Relaxed crystal structures

Mg2Al2Te2Se3 (P-3m1), relaxed in HSE06+D3:
{"group": "P-3m1", "cell": {"a": 3.981, "c": 16.175}, "sites": [["Mg", "2d", "1/3", "2/3", 0.095], ["Al", "2d", "1/3", "2/3", 0.6815], ["Te", "2d", "1/3", "2/3", 0.3965], ["Se", "1a", 0, 0, 0], ["Se", "2d", "1/3", "2/3", 0.8224]]}

YMg2Se2I3 (C2/m), relaxed in HSE06+D3:
{"group": "C2/m", "cell": {"a": 13.255, "b": 3.994, "c": 9.759, "beta": 118.49}, "sites": [["Y", "2a", 0, 0, 0], ["Se", "4i", 0.613, 0, 0.9178], ["Mg", "4i", 0.1909, 0, 0.7994], ["I", "4i", 0.2074, 0, 0.3123], ["I", "2c", 0, 0, 0.5]]}

MgI2 (I-42d), relaxed in HSE06+D3:
{"group": "I-42d", "cell": {"a": 6.174, "c": 12.034}, "sites": [["Mg", "4a", 0, 0, 0], ["I", "8d", 0.2677, 0.25, 0.125]]}

Mg2In2Te2Se3 (C2), relaxed in HSE06+D3:
{"group": "C2", "cell": {"a": 13.319, "b": 5.886, "c": 9.413, "beta": 134.81}, "sites": [["Se", "2a", 0, 0, 0], ["Mg", "4c", 0.1111, 0.2437, 0.9084], ["In", "4c", 0.2078, 0.7321, 0.3], ["Se", "4c", 0.19, -0.0214, 0.7908], ["Te", "4c", 0.4167, 0.0346, 0.5909]]}

Mg3Se5I4 (C2), relaxed in HSE06+D3:
{"group": "C2", "cell": {"a": 7.133, "b": 11.98, "c": 9.023, "beta": 105.31}, "sites": [["Mg", "2a", 0, 0, 0], ["Mg", "2a", 0, 0.3321, 0], ["Mg", "2a", 0, 0.6718, 0], ["Se", "4c", 0.7132, 0.0014, 0.1415], ["Se", "4c", 0.7405, -0.0083, 0.4061], ["Se", "2b", 0, 0.1098, 0.5], ["I", "4c", 0.7348, 0.3352, 0.2034], ["I", "4c", 0.7386, 0.6703, 0.1916]]}

Mg2TeSe (Cmmm), relaxed in HSE06+D3:
{"group": "Cmmm", "cell": {"a": 10.71, "b": 9.988, "c": 4.427}, "sites": [["Mg", "4g", 0.1595, 0, 0], ["Mg", "4j", 0, 0.3161, 0.5], ["Se", "4i", 0, 0.1906, 0], ["Te", "4h", 0.306, 0, 0.5]]}

Mg2TeSe (R32), relaxed in HSE06+D3:
{"group": "R32", "cell": {"a": 10.67, "c": 12.946}, "sites": [["Se", "9d", 0.2451, 0, 0], ["Mg", "9d", 0.7646, 0, 0], ["Te", "9e", 0.7498, 0, 0.5], ["Mg", "9e", 0.2663, 0, 0.5]]}
